Relaxed structures from a DFT study of the reaction CCHCHCO* → CCHCHC* + O* on Rh(111) precovered with 6.0 O per nm²

They can include metastable forms and reference structures, such as a clean host or a free molecule. Learned potentials proposed many of the starting structures, and made any amorphous part.

A slab (O6Rh64), relaxed in rev-vdW-DF2 with the first 32 atoms held:
70
Lattice="10.7803 0 0 -5.3901 9.336 0 0 0 25" pbc="T T F"
Rh 0 1.556 6
Rh 2.695 1.556 6
Rh 5.39 1.556 6
Rh 8.085 1.556 6
Rh -1.347 3.89 6
Rh 1.347 3.89 6
Rh 4.043 3.89 6
Rh 6.738 3.89 6
Rh -2.695 6.224 6
Rh 0 6.224 6
Rh 2.695 6.224 6
Rh 5.39 6.224 6
Rh -4.043 8.558 6
Rh -1.348 8.558 6
Rh 1.348 8.558 6
Rh 4.043 8.558 6
Rh 1.347 0.778 8.2
Rh 4.043 0.778 8.2
Rh 6.738 0.778 8.2
Rh 9.433 0.778 8.2
Rh 0 3.112 8.2
Rh 2.695 3.112 8.2
Rh 5.39 3.112 8.2
Rh 8.085 3.112 8.2
Rh -1.347 5.446 8.2
Rh 1.347 5.446 8.2
Rh 4.043 5.446 8.2
Rh 6.738 5.446 8.2
Rh -2.695 7.78 8.2
Rh 0 7.78 8.2
Rh 2.695 7.78 8.2
Rh 5.39 7.78 8.2
Rh 5.392 4.67 10.342
Rh 5.389 0.009 10.369
Rh -1.35 2.344 10.364
Rh 1.354 2.34 10.377
Rh 4.039 2.348 10.376
Rh 6.723 2.329 10.364
Rh -0.001 4.672 10.366
Rh 2.704 4.662 10.373
Rh 8.076 4.661 10.359
Rh -4.04 6.997 10.377
Rh -1.339 7.006 10.389
Rh 1.347 6.988 10.393
Rh 4.031 6.995 10.368
Rh -2.687 9.331 10.366
Rh 2.683 9.326 10.362
Rh 5.388 9.332 10.35
Rh 8.128 1.522 12.521
Rh 0.013 1.574 12.513
Rh -4.085 8.521 12.515
Rh 4.023 8.608 12.518
Rh 2.619 1.567 12.584
Rh -1.395 3.837 12.579
Rh 1.365 3.805 12.604
Rh 6.759 3.859 12.566
Rh -2.783 6.211 12.585
Rh 5.415 6.293 12.586
Rh 1.403 8.603 12.592
Rh 5.403 1.564 12.685
Rh 4.074 3.909 12.717
Rh 2.719 6.251 12.666
Rh -1.395 8.564 12.662
Rh -0.034 6.204 12.771
O -1.539 5.342 13.847
O 1.388 5.298 13.849
O 0.087 7.899 13.845
O 3.897 0.826 13.851
O 5.52 3.14 13.882
O 4.151 5.57 13.874
